Relaxed structures from a DFT study of Sr in place of Hf paired with a vacancy of O at the 180° domain wall on (010) in polar orthorhombic (Pca21) HfO2

They can include metastable forms and reference structures, such as a clean host or a free molecule. Learned potentials proposed many of the starting structures, and made any amorphous part.

The defect with the wall at one place (Hf55O111Sr), relaxed in r2SCAN+rVV10:
167
Lattice="5.0433 5.2312 0 -5.0433 5.2312 0 0.0001 0.0002 35.0619" pbc="T T T"
O -1.228 1.369 0.235
O -3.749 6.475 0.234
O 1.294 6.475 0.234
O -1.228 6.6 0.235
Hf 0.077 2.795 1.144
Hf -2.445 5.048 1.143
Hf 2.599 5.048 1.143
Hf 0.077 8.026 1.143
O -3.086 3.277 2.103
O 1.957 3.277 2.104
O -0.565 4.564 2.104
O -0.565 9.796 2.104
O -0.545 1.946 2.879
O -3.068 5.894 2.878
O 1.976 5.894 2.879
O -0.545 7.177 2.879
Hf 0.113 0.171 3.823
Hf 0.113 5.403 3.823
Hf -2.409 7.667 3.822
Hf 2.634 7.667 3.822
O -1.149 3.847 4.776
O -3.671 3.99 4.775
O 1.372 3.99 4.776
O -1.149 9.078 4.776
O -1.146 1.23 5.201
O -1.146 6.46 5.201
O -3.667 6.607 5.201
O 1.376 6.606 5.202
Hf 0.117 2.784 6.137
Hf -2.405 5.051 6.138
Hf 2.639 5.051 6.138
Hf 0.116 8.014 6.14
O -3.076 3.289 7.116
O 1.965 3.291 7.118
O -0.557 4.542 7.12
O -0.554 9.775 7.116
O -0.546 1.925 7.853
O -3.07 5.905 7.854
O 1.977 5.902 7.856
O -0.546 7.157 7.855
Hf 0.133 0.169 8.816
Hf 0.134 5.392 8.821
Hf -2.391 7.665 8.817
Hf 2.658 7.666 8.815
O -1.124 3.833 9.776
O -3.645 3.99 9.769
O 1.394 3.987 9.781
O -1.127 9.075 9.766
O -1.121 1.229 10.2
O -1.123 6.457 10.191
O -3.644 6.605 10.194
O 1.402 6.606 10.193
Hf -2.381 5.046 11.133
Hf 2.667 5.05 11.137
Hf 0.147 8.026 11.117
Hf 0.14 2.775 11.151
O -3.048 3.28 12.116
O 2 3.281 12.107
O -0.514 4.546 12.096
O -0.497 9.794 12.086
O -0.529 7.155 12.832
O -0.519 1.93 12.902
O -3.047 5.875 12.851
O 2.008 5.907 12.855
Hf 0.134 0.146 13.843
Hf 0.139 5.444 13.791
Hf -2.355 7.64 13.793
Hf 2.656 7.673 13.833
O -1.159 9.103 14.644
O -1.121 3.914 14.714
O 1.388 3.974 14.732
O -3.645 3.97 14.8
O -1.098 6.471 15.227
O -3.62 6.595 15.182
O 1.417 6.591 15.183
O -1.103 1.325 15.316
Hf 0.215 2.887 15.945
Hf -2.375 5.036 16.193
Hf 2.651 5.047 16.191
Hf 0.14 8.011 16.166
O -0.624 9.718 16.903
O -3.085 3.319 17.202
O 1.872 3.31 17.172
O -0.544 4.385 17.159
O -2.853 5.988 17.842
O 2.147 5.954 17.933
O -0.411 7.194 17.948
Sr 0.034 0.161 18.837
Hf 0.058 5.375 18.902
Hf -2.411 7.67 18.935
Hf 2.403 7.74 19.059
O -1.187 3.844 19.748
O 1.321 4.021 19.844
O -3.706 3.927 20.007
O -1.266 8.964 20.019
O -1.19 6.401 20.248
O -1.315 1.423 20.336
O 1.398 1.477 20.338
O 1.243 6.558 20.31
Hf 0.054 2.801 21.24
Hf 2.594 5.063 21.249
Hf -2.479 5.086 21.268
Hf 0.04 8.007 21.304
O -0.625 4.575 22.182
O -0.596 9.83 22.218
O -3.136 3.3 22.266
O 1.889 3.34 22.256
O -0.593 1.97 23.001
O -3.138 5.912 22.99
O 1.898 5.916 22.978
O -0.649 7.173 22.999
Hf 0.04 0.192 23.948
Hf 0.039 5.407 23.931
Hf -2.502 7.683 23.947
Hf 2.568 7.67 23.947
O 1.258 3.877 24.883
O -1.256 3.989 24.864
O 3.782 3.987 24.864
O 1.264 9.102 24.879
O 1.293 1.378 25.331
O -1.228 6.48 25.326
O 3.818 6.479 25.335
O 1.288 6.599 25.319
Hf -0.007 2.803 26.247
Hf -2.526 5.058 26.239
Hf 2.515 5.057 26.243
Hf -0.007 8.029 26.237
O -1.88 3.285 27.196
O 3.162 3.284 27.196
O -4.404 4.572 27.2
O 0.642 4.571 27.205
O 0.633 1.957 27.979
O -1.889 5.898 27.979
O 3.154 5.898 27.979
O 0.635 7.188 27.974
Hf -0.014 0.18 28.921
Hf -0.015 5.414 28.924
Hf -2.536 7.673 28.921
Hf 2.507 7.673 28.921
O 1.256 3.86 29.868
O -1.266 3.992 29.866
O 3.777 3.992 29.866
O 1.255 9.091 29.867
O -1.27 1.379 30.302
O -3.791 6.474 30.301
O 1.252 6.475 30.301
O -1.27 6.611 30.302
Hf -0.007 2.793 31.233
Hf -2.529 5.058 31.232
Hf 2.515 5.058 31.232
Hf -0.007 8.025 31.234
O -1.873 3.285 32.191
O -4.394 4.566 32.191
O 0.649 4.566 32.191
O -1.873 8.516 32.191
O 0.659 1.956 32.969
O -1.862 5.893 32.969
O 3.181 5.893 32.969
O 0.659 7.187 32.969
Hf 0.02 0.182 33.913
Hf 0.02 5.413 33.913
Hf -2.502 7.665 33.913
Hf 2.542 7.665 33.913
O -1.198 3.862 34.836
O -3.721 3.983 34.836
O 1.323 3.983 34.836
O -1.198 9.093 34.836
